Relaxed surfaces of CaGaBO4 (Ccc2)

Miller indices refer to the conventional cell with roughly a = 8.3 Å, b = 15.5 Å, c = 5.8 Å. A slab's termination, or an adsorbate's site, needn't be the most stable one. Unless it was free, the lattice is the bulk crystal's, which may come from another functional.

A (010) slab with H2O added as an adsorbate (B4Ca4Ga4H2O17), relaxed in r2SCAN with the first 14 atoms held:
31
Lattice="5.8464 0 0 0 8.3021 0 0 0 20.9997" pbc="T T F"
O 3.418 0.974 6.364
O 0.495 7.328 6.364
Ca 5.806 1.164 6.867
Ca 2.882 7.138 6.867
B 3.168 2.107 7.061
B 0.245 6.195 7.061
O 4.277 2.895 7.378
O 1.354 5.407 7.378
O 1.888 2.491 7.476
O 4.811 5.811 7.476
Ga 1.589 4.003 8.567
Ga 4.512 4.299 8.567
O 0.099 0.305 8.922
O 3.022 7.997 8.922
O 0.093 3.793 9.552
O 3.016 4.492 9.56
Ga 4.52 8.099 9.939
Ga 1.593 0.142 9.953
O 4.83 6.578 10.981
O 1.894 1.626 11.06
O 1.361 7.002 11.11
O 4.281 1.185 11.152
B 0.255 6.229 11.422
B 3.185 1.991 11.464
Ca 5.802 2.934 11.588
Ca 2.906 5.305 11.704
O 3.451 3.129 12.14
O 0.469 5.114 12.186
H 5.05 5.392 13.352
O 4.166 5.563 13.77
H 4.01 4.807 14.342

A (010) slab with H2O added as an adsorbate (B4Ca4Ga4H2O17), relaxed in r2SCAN with the first 14 atoms held:
31
Lattice="5.8464 0 0 0 8.3021 0 0 0 20.9997" pbc="T T F"
O 3.418 0.974 6.364
O 0.495 7.328 6.364
Ca 5.806 1.164 6.867
Ca 2.882 7.138 6.867
B 3.168 2.107 7.061
B 0.245 6.195 7.061
O 4.277 2.895 7.378
O 1.354 5.407 7.378
O 1.888 2.491 7.476
O 4.811 5.811 7.476
Ga 1.589 4.003 8.567
Ga 4.512 4.299 8.567
O 0.099 0.305 8.922
O 3.022 7.997 8.922
O 0.091 3.803 9.557
O 3.016 4.513 9.553
Ga 1.599 0.215 9.934
Ga 4.516 8.167 9.954
O 1.917 1.746 10.951
O 4.29 1.307 11.116
O 4.825 6.685 11.059
O 1.362 7.151 11.174
B 3.182 2.087 11.409
B 0.273 6.323 11.456
Ca 2.883 5.374 11.594
Ca 5.836 3.018 11.715
O 0.548 5.176 12.107
O 3.391 3.194 12.185
H 2.139 2.872 13.359
O 1.259 2.662 13.769
H 1.377 1.815 14.204
